Relaxed structures from a DFT study of an O vacancy near the interface of amorphous HfO2 on amorphous InGa3Zn2O8

They can include metastable forms and reference structures, such as a clean host or a free molecule. Learned potentials proposed many of the starting structures, and made any amorphous part.

A periodic cell (Ga30Hf40In10O159Zn20), relaxed in r2SCAN:
259
Lattice="11 0 0 0 11 0 0 0 25.96" pbc="T T T"
Ga 0.89 4.842 0.173
O 0.602 1.326 0.417
Ga 1.827 9.352 0.608
O 4.543 5.67 0.675
O 3.33 8.267 0.749
O 10.333 5.879 0.923
O 0.327 8.254 0.925
Zn 4.86 1.846 1.007
In 9.769 2.429 1.113
O 7.735 9.906 1.31
O 1.855 5.546 1.636
Zn 7.364 0.811 1.75
O 7.198 5.844 1.707
Zn 7.035 7.95 1.814
In 9.809 9.741 1.884
Zn 5.706 4.582 2.042
Ga 4.628 9.993 2.031
O 1.165 10.401 2.014
Ga 1.446 1.3 2.149
O 3.225 1.998 2.137
O 6.264 2.677 2.11
Ga 0.541 6.804 2.263
O 0.663 3.048 2.391
In 3.515 6.794 2.403
O 8.974 7.732 2.396
O 9.372 0.835 2.476
O 8.963 3.745 2.564
Ga 8.909 5.646 2.556
Zn 2.664 3.848 2.682
O 5.236 8.092 2.841
O 5.927 0.185 3.08
O 1.776 7.895 3.098
O 4.248 4.93 3.355
O 10.635 5.817 3.545
Zn 7.562 2.92 3.596
O 3.51 10.175 3.564
Zn 4.15 1.052 3.74
Ga 1.679 9.69 3.749
Ga 0.191 4.085 3.886
O 10.246 9.64 4.021
O 1.224 0.768 4.102
O 8.232 6.008 4.343
In 10.124 0.783 4.521
In 9.024 7.951 4.539
O 1.929 4.279 4.556
Ga 6.815 10.656 4.567
Ga 5.403 7.893 4.699
O 7.075 8.874 4.746
O 3.474 6.919 4.889
O 8.09 0.968 5.019
O 10.281 2.97 5.034
O 6.634 3.544 5.11
Ga 3.491 5.067 5.155
O 3.713 2.028 5.268
Ga 7.209 5.187 5.573
O 1.633 9.301 5.589
O 5.892 6.44 5.702
O 5.897 0.267 6.04
In 1.94 1.302 6.032
Zn 5.095 2.915 6.196
Ga 2.77 8.021 6.162
O 4.577 8.696 6.378
O 9.739 7.915 6.49
O 10.854 0.348 6.586
Zn 0.017 9.34 6.661
Ga 7.495 1.144 6.815
Ga 10.453 3.408 6.805
O 4.097 4.545 6.844
Ga 4.753 10.386 7.14
O 1.085 2.707 7.317
O 7.921 5.207 7.304
O 10.525 5.156 7.307
O 3.041 0.035 7.397
Zn 5.67 7.234 7.404
O 9.114 2.325 7.599
O 6.331 2.353 7.604
Ga 9.12 6.622 7.639
O 2.028 7.436 7.734
O 8.328 10.768 7.828
Ga 9.958 0.621 8.236
O 7.405 7.656 8.246
Zn 0.928 5.881 8.287
In 7.71 3.62 8.699
O 0.388 9.831 8.668
O 5.775 10.409 8.659
Ga 4.218 4.671 8.777
O 4.553 6.657 8.882
Ga 7.454 9.427 8.876
Ga 2.195 10.347 8.892
Zn 1.771 2.67 9.033
Zn 5.471 1.554 9.196
O 3.774 2.876 9.154
O 10.205 6.905 9.229
Ga 2.86 7.396 9.461
O 6.014 4.621 9.616
O 2.373 5.47 9.607
O 3.461 9.187 9.569
O 1.95 0.784 9.971
Ga 10.724 8.694 10.019
O 9.929 1.014 10.067
O 7.195 2.043 10.093
O 8.952 9.33 10.148
In 6.329 6.65 10.187
O 8.876 4.161 10.463
O 6.432 8.832 10.502
O 1.345 7.845 10.61
Ga 9.56 5.877 10.694
Ga 4.875 9.907 10.659
O 4.851 0.731 10.807
O 1.137 3.148 10.774
Ga 8.318 0.923 11.023
Zn 0.511 0.444 11.167
In 3.309 2.006 11.215
O 8.148 6.854 11.202
Ga 1.847 4.818 11.41
Zn 7.21 3.463 11.547
O 3.535 4.029 11.706
O 10.983 5.329 11.696
Ga 7.958 8.796 11.701
O 5.061 6.7 11.855
O 0.085 9.609 11.867
In 10.265 3.141 12.015
O 7.706 10.672 12.222
O 4.509 9.388 12.374
O 8.332 2.099 12.514
Ga 4.736 5.077 12.516
Ga 1.13 8.048 12.498
O 10.955 1.29 12.832
O 2.104 6.326 12.827
O 2.78 0.933 12.919
O 6.24 4.144 12.97
Zn 5.675 8.073 13.177
O 1.268 3.718 13.349
O 10.579 7.41 13.406
O 7.579 8.242 13.393
Zn 10.337 10.404 13.465
Zn 3.446 10.223 13.624
O 9.693 4.199 13.804
Hf 0.239 5.519 13.871
Hf 7.401 0.807 14.079
Hf 1.54 1.935 14.104
O 2.1 8.623 14.058
O 4.29 5.245 14.365
Zn 8.91 7.445 14.531
O 5.709 2.022 14.681
Hf 3.166 6.92 14.7
O 8.897 10.668 14.745
Hf 5.728 4.014 15.024
O 4.901 7.947 14.956
O 0.5 10.782 15.05
O 8.451 2.132 15.34
O 6.099 10.614 15.258
O 1.649 5.669 15.369
O 3.017 2.443 15.49
O 3.278 10.582 15.522
O 7.314 5.063 15.585
O 10.057 5.952 15.614
O 0.386 2.175 15.771
Hf 9.118 4.085 15.8
Hf 9.918 0.839 16.112
Hf 4.581 0.99 16.093
Hf 1.548 9.459 16.139
O 7.928 7.867 16.151
Hf 6.149 8.859 16.401
O 2.686 7.673 16.592
O 10.974 8.108 16.696
O 5.387 3.928 17.005
Hf 1.811 2.983 17.147
O 10.939 4.114 17.05
Hf 0.667 6.206 17.077
O 5.457 7.179 17.534
O 10.09 10.376 17.508
O 5.932 1.204 17.593
O 8.421 4.259 17.712
Hf 9.114 8.486 17.726
Hf 6.836 5.626 17.777
O 9.491 1.819 17.895
O 3.473 1.861 17.879
O 4.918 9.707 17.905
O 7.469 9.693 17.881
O 2.101 10.107 17.886
O 2.169 4.814 18.015
Hf 3.673 8.067 18.41
O 1.021 1.792 18.576
O 8.225 6.835 18.666
Hf 5.258 2.842 18.777
Hf 10.036 3.631 18.894
O 10.737 5.747 18.907
O 1.632 7.493 18.959
Hf 6.368 10.928 19.182
Hf 10.025 0.399 19.265
Hf 2.64 0.499 19.311
O 6.029 4.779 19.384
O 10.117 8.425 19.529
O 3.817 6.468 19.673
O 6.887 2.094 19.787
Hf 1.76 5.6 19.915
O 4.603 0.925 19.974
O 3.22 9.409 20.059
O 8.306 10.791 20.11
O 0.731 10.775 20.198
O 0.698 3.887 20.344
O 8.828 4.508 20.253
O 4.142 3.437 20.394
Hf 9.44 6.485 20.434
O 9.818 2.068 20.477
Hf 0.955 8.748 20.468
O 6.078 9.708 20.887
O 2.34 1.587 21.136
Hf 4.74 5.306 21.149
Hf 7.629 3.204 21.285
O 0.391 6.794 21.262
O 8.003 7.647 21.29
Hf 0.535 2.268 21.536
O 2.642 5.573 21.73
Hf 4.333 8.984 21.822
Hf 8 9.594 21.782
O 6.643 4.861 21.941
O 10.15 9.422 21.922
Hf 4.205 2.025 21.957
O 5.275 7.147 21.999
O 2.269 8.426 22.111
O 6.226 2.082 22.513
O 9.14 5.692 22.46
O 4.193 10.935 22.473
O 8.719 2.781 22.946
O 4.262 3.961 22.859
Hf 7.231 6.623 22.937
O 0.48 3.422 23.147
Hf 1.633 6.756 23.059
O 0.403 0.876 23.26
O 8.522 10.791 23.45
O 7.15 8.661 23.473
Hf 10.509 10.143 23.686
Hf 9.666 4.361 23.87
O 3.184 1.725 23.957
O 0.41 8.278 24.021
O 4.27 8.907 23.965
O 3.116 6.298 24.345
Hf 7.14 2.172 24.412
O 5.808 5.912 24.425
Hf 3.978 10.87 24.442
O 0.317 5.796 24.474
Hf 1.283 2.118 24.685
O 8.496 6.569 24.719
O 5.986 0.277 24.838
Hf 4.155 4.431 24.767
O 8.01 3.93 25.021
O 2.122 10.445 25.143
Hf 7.451 9.872 25.165
Hf 4.606 7.424 25.306
O 5.428 2.943 25.377
Hf 10.201 7.357 25.372
O 9.498 9.363 25.387
O 10.679 3.498 25.532
O 2.333 3.784 25.463
Zn 7.201 5.493 25.805
O 8.216 1.285 25.906
O 6.279 8.321 25.949

A periodic cell (Ga30Hf40In10O159Zn20, charge +2), relaxed in r2SCAN:
259
Lattice="11 0 0 0 11 0 0 0 25.96" pbc="T T T"
O 6.234 8.489 0.124
Ga 0.838 4.944 0.163
O 0.626 1.319 0.343
Zn 4.832 1.907 0.572
O 4.296 6.157 0.661
Ga 1.765 9.3 0.699
O 0.536 7.957 0.813
O 3.599 9.054 0.852
O 10.214 5.819 0.974
In 9.831 2.472 1.163
O 7.706 10.119 1.385
Zn 7.282 1.001 1.656
O 1.8 5.409 1.721
O 3.206 1.823 1.834
O 7.077 5.683 1.803
Zn 7.017 7.873 1.793
In 9.718 9.891 1.875
O 0.957 10.349 1.994
Ga 1.42 1.203 2.108
O 5.985 2.343 2.197
Ga 0.628 6.78 2.296
O 8.929 7.776 2.26
O 0.648 2.957 2.364
Ga 8.901 5.669 2.474
Ga 4.399 9.568 2.455
Zn 2.601 3.653 2.574
In 3.554 6.504 2.598
O 9.349 0.952 2.656
O 9.074 3.787 2.676
Zn 6.054 4.209 2.734
O 5.706 10.853 2.842
O 1.955 7.938 2.946
O 5.199 7.93 2.999
O 4.199 4.602 3.34
Zn 4.431 1.336 3.4
O 10.67 5.895 3.604
O 3.289 10.331 3.629
Ga 0.067 4.044 3.809
Ga 1.539 9.654 3.8
O 10.361 9.56 3.953
O 1.179 0.758 4.094
Zn 8.263 2.705 4.102
O 8.207 6.088 4.258
Ga 6.788 10.634 4.294
In 9.203 7.884 4.494
O 1.787 3.879 4.563
In 10.144 0.629 4.672
O 6.691 3.645 4.745
O 7.235 8.899 4.666
Ga 5.693 7.867 4.782
O 3.185 6.46 4.872
O 3.886 2.238 5.004
O 10.105 2.973 5.045
O 8.027 0.828 5.072
Ga 3.367 4.636 5.168
Ga 7.304 5.185 5.526
O 1.57 9.048 5.564
O 5.679 0.138 5.696
O 5.897 6.336 5.695
In 2.131 1.479 5.823
Zn 5.331 2.886 6.072
Ga 2.693 7.719 6.057
O 4.521 8.496 6.216
O 9.736 7.9 6.494
O 10.903 0.294 6.623
Ga 10.573 3.423 6.805
O 4.191 4.374 6.833
Zn 0.082 9.268 6.784
Ga 7.142 0.567 6.89
Ga 4.628 10.22 6.904
O 3.025 0.033 7.245
O 1.252 2.747 7.208
O 8.028 5.087 7.212
O 10.639 5.194 7.203
Zn 5.649 7.099 7.413
O 6.458 2.191 7.463
Ga 9.199 6.542 7.612
O 2.06 7.349 7.735
O 9.379 2.412 7.771
O 8.459 10.624 7.804
Ga 9.96 0.668 8.221
O 7.42 7.522 8.225
O 5.989 10.408 8.154
Zn 0.959 5.82 8.357
In 7.794 3.5 8.653
O 0.473 9.745 8.69
Ga 4.253 4.584 8.759
Ga 7.534 9.296 8.837
Ga 2.253 10.333 8.804
O 4.569 6.572 8.889
Zn 1.781 2.594 8.989
Zn 5.464 1.552 9.109
O 3.814 2.796 9.153
O 10.244 6.834 9.236
Ga 2.89 7.351 9.444
O 3.562 9.158 9.425
O 6.082 4.547 9.505
O 2.41 5.402 9.625
O 1.981 0.736 9.922
Ga 10.787 8.649 10.048
O 9.915 0.914 10.083
O 7.172 1.989 10.066
In 6.368 6.567 10.162
O 8.99 9.226 10.152
O 6.424 8.855 10.397
O 8.88 4.127 10.478
O 4.837 0.589 10.627
O 1.431 7.824 10.624
O 1.15 3.08 10.73
Ga 9.573 5.843 10.714
Ga 4.821 9.788 10.73
Ga 8.303 0.884 11.021
Zn 0.53 0.415 11.126
In 3.361 1.929 11.182
O 8.146 6.821 11.203
Ga 1.87 4.724 11.416
Zn 7.229 3.451 11.532
O 3.582 3.966 11.692
O 0.019 5.293 11.693
Ga 7.954 8.773 11.69
O 5.099 6.664 11.82
O 0.149 9.584 11.877
In 10.281 3.113 12.015
O 7.689 10.64 12.223
O 4.463 9.287 12.418
O 8.346 2.074 12.501
Ga 4.737 5.056 12.52
Ga 1.184 8.027 12.522
O 0.019 1.274 12.81
O 2.875 0.913 12.929
O 2.15 6.324 12.872
O 6.276 4.159 12.963
Zn 5.698 7.99 13.198
O 1.327 3.711 13.297
O 10.607 7.379 13.387
O 7.591 8.213 13.386
Zn 10.431 10.402 13.482
Zn 3.46 10.187 13.695
O 9.751 4.177 13.826
Hf 0.288 5.506 13.876
Hf 7.458 0.806 14.093
Hf 1.595 1.928 14.082
O 2.101 8.626 14.124
O 4.345 5.269 14.373
Zn 8.935 7.422 14.526
O 5.78 2.062 14.685
Hf 3.184 6.921 14.741
O 8.98 10.689 14.744
Hf 5.801 4.055 15.03
O 4.926 7.959 14.98
O 0.602 10.845 15.072
O 6.13 10.632 15.253
O 8.498 2.145 15.355
O 3.071 2.482 15.445
O 1.69 5.63 15.411
O 7.389 5.084 15.604
O 10.103 5.967 15.616
O 3.321 10.598 15.591
O 0.419 2.268 15.735
Hf 9.177 4.095 15.822
Hf 9.991 0.884 16.111
Hf 4.625 1.048 16.066
O 7.965 7.885 16.159
Hf 1.583 9.498 16.219
Hf 6.183 8.876 16.405
O 2.708 7.696 16.625
O 0.008 8.135 16.71
O 5.458 4.015 17.04
Hf 1.864 3.105 17.088
O 10.965 4.161 17.096
Hf 0.697 6.235 17.104
O 10.212 10.412 17.496
O 5.971 1.275 17.564
O 5.515 7.179 17.557
Hf 9.151 8.538 17.707
O 3.522 1.972 17.828
O 8.476 4.294 17.761
Hf 6.88 5.632 17.827
O 7.552 9.79 17.827
O 9.557 1.842 17.908
O 2.184 4.883 18.041
O 4.994 9.682 17.954
O 2.184 10.096 18.012
Hf 3.738 8.026 18.445
O 1.127 1.945 18.565
O 8.263 6.911 18.724
Hf 5.287 2.889 18.798
Hf 10.078 3.678 18.933
O 10.764 5.804 18.968
O 1.663 7.522 18.966
Hf 6.391 10.985 19.124
Hf 2.655 0.666 19.247
Hf 9.995 0.396 19.281
O 6.141 4.772 19.479
O 10.136 8.58 19.544
O 3.844 6.353 19.631
O 6.898 2.148 19.817
O 4.616 0.957 19.877
Hf 1.772 5.679 19.958
O 8.281 10.872 20.125
O 3.317 9.16 20.2
O 0.77 10.894 20.176
O 8.898 4.575 20.342
O 0.772 3.937 20.418
Hf 0.979 8.866 20.407
O 9.887 2.092 20.453
O 4.203 3.464 20.479
Hf 9.438 6.589 20.479
O 6.16 9.778 20.842
O 2.399 1.58 21.172
Hf 4.703 5.361 21.224
Hf 7.555 3.357 21.283
O 0.392 6.969 21.27
O 8.076 7.807 21.415
Hf 0.578 2.268 21.496
O 2.632 5.903 21.799
Hf 4.582 9.078 21.79
Hf 8.026 9.765 21.868
O 5.313 7.204 21.985
O 10.073 9.741 21.963
Hf 4.234 2.098 22.068
O 6.6 4.967 22.064
O 4.232 0.022 22.327
O 1.9 8.979 22.346
O 6.205 2.182 22.586
O 9.109 5.819 22.553
O 8.666 2.864 22.926
O 4.116 4.073 22.935
Hf 7.203 6.772 23.008
O 0.394 3.38 23.137
Hf 1.475 7.014 23.129
O 0.665 0.765 23.259
O 6.935 8.87 23.494
Hf 2.641 10.635 23.504
O 8.47 10.901 23.645
Hf 9.646 4.402 23.85
Hf 10.456 10.188 23.846
O 10.898 8.196 23.889
O 4.007 9.119 23.909
O 3.056 1.623 23.978
O 2.965 6.609 24.404
Hf 7.135 2.333 24.47
O 0.261 5.869 24.515
O 5.674 6.182 24.474
Hf 1.256 2.306 24.708
Hf 4.087 4.764 24.79
O 8.263 6.75 24.854
O 7.997 4.098 24.999
O 1.478 10.037 25.025
O 6.041 0.631 25.347
O 5.447 3.34 25.347
Hf 4.528 7.764 25.329
Hf 7.34 10.066 25.276
O 2.332 3.914 25.448
O 10.67 3.568 25.543
Hf 10.01 7.393 25.495
O 9.47 9.45 25.617
Zn 6.983 5.503 25.862
O 8.351 1.544 25.957

A periodic cell (Ga30Hf40In10O159Zn20, charge +1, net moment 1 μB), relaxed in r2SCAN:
259
Lattice="11 0 0 0 11 0 0 0 25.96" pbc="T T T"
O 6.378 8.361 0.059
Ga 0.887 4.869 0.18
O 0.549 1.287 0.335
Ga 1.82 9.417 0.517
O 0.752 7.943 0.667
O 3.723 9.253 0.674
O 4.338 6.133 0.768
O 10.317 5.871 0.968
Zn 4.847 2.369 1.09
In 9.727 2.446 1.076
O 7.696 10.012 1.389
Zn 7.289 0.907 1.703
O 1.843 5.387 1.731
O 7.149 5.769 1.838
Zn 7.1 7.923 1.821
In 9.756 9.886 1.847
O 1.008 10.332 1.931
O 3.207 1.839 1.99
Ga 1.355 1.227 2.09
O 6.386 2.534 2.235
Ga 0.663 6.791 2.229
O 0.617 2.962 2.327
O 9.05 7.796 2.275
Ga 4.445 9.593 2.359
Ga 8.973 5.715 2.495
O 9.33 0.942 2.568
O 9.121 3.814 2.64
Zn 2.549 3.672 2.674
In 3.551 6.497 2.678
O 5.653 10.988 2.799
Zn 6.103 4.374 2.868
O 1.953 7.933 2.948
O 5.203 7.971 2.969
O 4.207 4.586 3.405
O 10.698 5.914 3.571
O 3.314 10.228 3.619
Zn 4.102 1.056 3.69
Ga 0.007 4.043 3.769
Ga 1.51 9.64 3.766
O 10.389 9.619 3.941
Zn 8.142 2.73 3.976
O 1.192 0.755 4.065
Ga 6.774 10.69 4.249
O 8.26 6.11 4.29
In 9.237 7.928 4.5
In 10.128 0.694 4.64
O 1.732 3.921 4.56
O 7.245 8.95 4.583
O 6.675 3.711 4.798
Ga 5.695 7.939 4.766
O 3.16 6.468 4.903
O 8.008 0.88 5.031
O 10.063 2.983 5.026
O 3.771 2.221 5.14
Ga 3.302 4.642 5.223
Ga 7.321 5.241 5.558
O 1.564 9.086 5.555
O 5.651 0.151 5.659
O 5.91 6.4 5.665
In 1.989 1.443 5.938
Zn 5.289 2.934 6.073
Ga 2.682 7.758 6.061
O 4.51 8.529 6.212
O 9.72 7.971 6.509
O 10.94 0.375 6.615
Ga 10.52 3.486 6.779
Zn 0.087 9.318 6.784
Ga 7.136 0.613 6.857
O 4.181 4.432 6.858
Ga 4.615 10.251 6.907
O 1.208 2.86 7.235
O 10.602 5.262 7.163
O 3.003 0.029 7.281
O 7.998 5.136 7.257
Zn 5.615 7.113 7.397
O 6.427 2.218 7.45
Ga 9.172 6.601 7.618
O 2.039 7.386 7.738
O 9.352 2.455 7.763
O 8.464 10.666 7.766
O 5.991 10.457 8.135
Ga 9.948 0.721 8.22
O 7.396 7.565 8.203
Zn 0.938 5.843 8.326
In 7.756 3.521 8.653
O 0.448 9.779 8.692
Ga 4.22 4.599 8.782
Ga 7.521 9.337 8.811
Ga 2.237 10.341 8.841
O 4.55 6.593 8.89
Zn 1.734 2.635 9.008
Zn 5.431 1.558 9.09
O 3.777 2.806 9.15
O 10.226 6.861 9.24
Ga 2.869 7.368 9.445
O 3.549 9.17 9.45
O 6.046 4.557 9.539
O 2.379 5.421 9.615
O 1.945 0.761 9.932
O 7.141 1.994 10.05
Ga 10.755 8.671 10.038
O 9.889 0.954 10.088
O 8.96 9.266 10.135
In 6.344 6.593 10.15
O 6.406 8.873 10.376
O 8.85 4.138 10.482
O 4.809 0.605 10.62
O 1.409 7.852 10.616
Ga 9.546 5.853 10.704
Ga 4.816 9.806 10.736
O 1.118 3.106 10.752
Ga 8.266 0.892 11.013
Zn 0.498 0.43 11.136
In 3.335 1.949 11.178
O 8.125 6.845 11.182
Ga 1.844 4.758 11.418
Zn 7.188 3.455 11.516
O 3.552 3.988 11.674
O 10.985 5.308 11.69
Ga 7.927 8.789 11.671
O 5.097 6.674 11.831
O 0.102 9.593 11.864
In 10.244 3.112 12.002
O 7.642 10.649 12.212
O 4.487 9.309 12.427
O 8.304 2.075 12.496
Ga 4.722 5.059 12.507
Ga 1.151 8.034 12.506
O 10.988 1.284 12.823
O 2.118 6.32 12.839
O 2.841 0.934 12.92
O 6.223 4.113 12.962
Zn 5.696 7.994 13.214
O 1.305 3.72 13.321
O 10.588 7.396 13.393
O 7.588 8.227 13.372
Zn 10.365 10.408 13.463
Zn 3.45 10.21 13.664
O 9.714 4.173 13.807
Hf 0.246 5.508 13.862
Hf 7.403 0.808 14.086
Hf 1.571 1.942 14.091
O 2.094 8.624 14.08
O 4.291 5.251 14.354
Zn 8.919 7.457 14.536
O 5.718 2.025 14.71
Hf 3.159 6.917 14.717
O 8.916 10.686 14.734
Hf 5.724 4.019 15.027
O 4.9 7.943 14.978
O 0.512 10.799 15.056
O 8.455 2.143 15.34
O 6.102 10.621 15.275
O 1.645 5.658 15.376
O 3.033 2.455 15.497
O 3.284 10.591 15.545
O 7.308 5.079 15.571
O 10.052 5.965 15.598
O 0.404 2.2 15.754
Hf 9.107 4.103 15.795
Hf 9.931 0.865 16.109
Hf 4.586 1.001 16.12
O 7.926 7.896 16.158
Hf 1.541 9.47 16.151
Hf 6.145 8.877 16.424
O 2.666 7.678 16.605
O 10.959 8.128 16.703
O 5.396 3.965 17.023
Hf 1.81 3.019 17.143
O 10.927 4.133 17.055
Hf 0.651 6.224 17.071
O 10.084 10.407 17.517
O 5.935 1.233 17.629
O 5.442 7.209 17.552
O 8.407 4.295 17.712
Hf 9.106 8.516 17.742
Hf 6.818 5.654 17.785
O 9.49 1.85 17.897
O 3.476 1.901 17.895
O 4.915 9.742 17.93
O 7.461 9.715 17.911
O 2.119 10.121 17.892
O 2.154 4.855 18.026
Hf 3.649 8.116 18.417
O 1.024 1.831 18.57
O 8.199 6.872 18.69
Hf 5.254 2.872 18.796
Hf 10.013 3.669 18.893
O 10.709 5.794 18.9
O 1.616 7.543 18.982
Hf 6.36 10.95 19.217
Hf 10.007 0.435 19.275
Hf 2.625 0.535 19.313
O 6.023 4.821 19.412
O 10.09 8.472 19.557
O 3.811 6.525 19.694
O 6.866 2.132 19.84
Hf 1.738 5.654 19.919
O 4.586 0.955 20.005
O 3.207 9.445 20.079
O 8.295 10.831 20.142
O 0.73 10.818 20.172
O 0.676 3.943 20.33
O 8.802 4.543 20.265
O 4.154 3.471 20.427
Hf 9.419 6.524 20.438
O 9.8 2.11 20.49
Hf 0.934 8.802 20.491
O 6.09 9.754 20.95
O 2.321 1.638 21.145
Hf 4.725 5.358 21.144
Hf 7.604 3.27 21.315
O 0.366 6.829 21.263
O 8.023 7.712 21.349
Hf 0.515 2.34 21.532
O 2.623 5.623 21.741
Hf 4.332 9.009 21.815
Hf 8.045 9.654 21.836
O 10.18 9.56 21.941
Hf 4.179 2.041 21.969
O 6.608 4.904 22.005
O 5.292 7.181 22.023
O 2.227 8.479 22.144
O 9.111 5.726 22.468
O 4.163 10.965 22.493
O 6.184 2.113 22.583
O 4.206 4.003 22.886
O 8.634 2.867 23.02
Hf 7.235 6.68 22.972
O 0.425 3.506 23.142
Hf 1.583 6.803 23.061
O 0.372 0.967 23.224
O 8.565 10.803 23.548
O 7.201 8.706 23.563
Hf 10.59 10.198 23.75
Hf 9.614 4.45 23.937
O 0.223 8.235 23.928
O 4.268 8.936 23.92
O 3.143 1.729 23.999
O 3.104 6.45 24.358
Hf 3.864 10.845 24.434
Hf 7.086 2.259 24.453
O 0.302 5.82 24.519
O 5.784 6.006 24.526
Hf 1.237 2.193 24.648
Hf 4.086 4.605 24.709
O 8.494 6.451 24.772
O 1.875 10.357 24.909
O 5.833 0.301 25.029
O 8.034 3.9 25.194
Hf 7.462 9.998 25.222
O 5.417 3.175 25.413
O 2.332 3.849 25.441
Hf 10.172 7.388 25.42
Hf 4.668 7.556 25.373
O 10.679 3.522 25.544
O 9.581 9.427 25.566
O 8.188 1.237 25.854
Zn 7.111 5.436 25.919
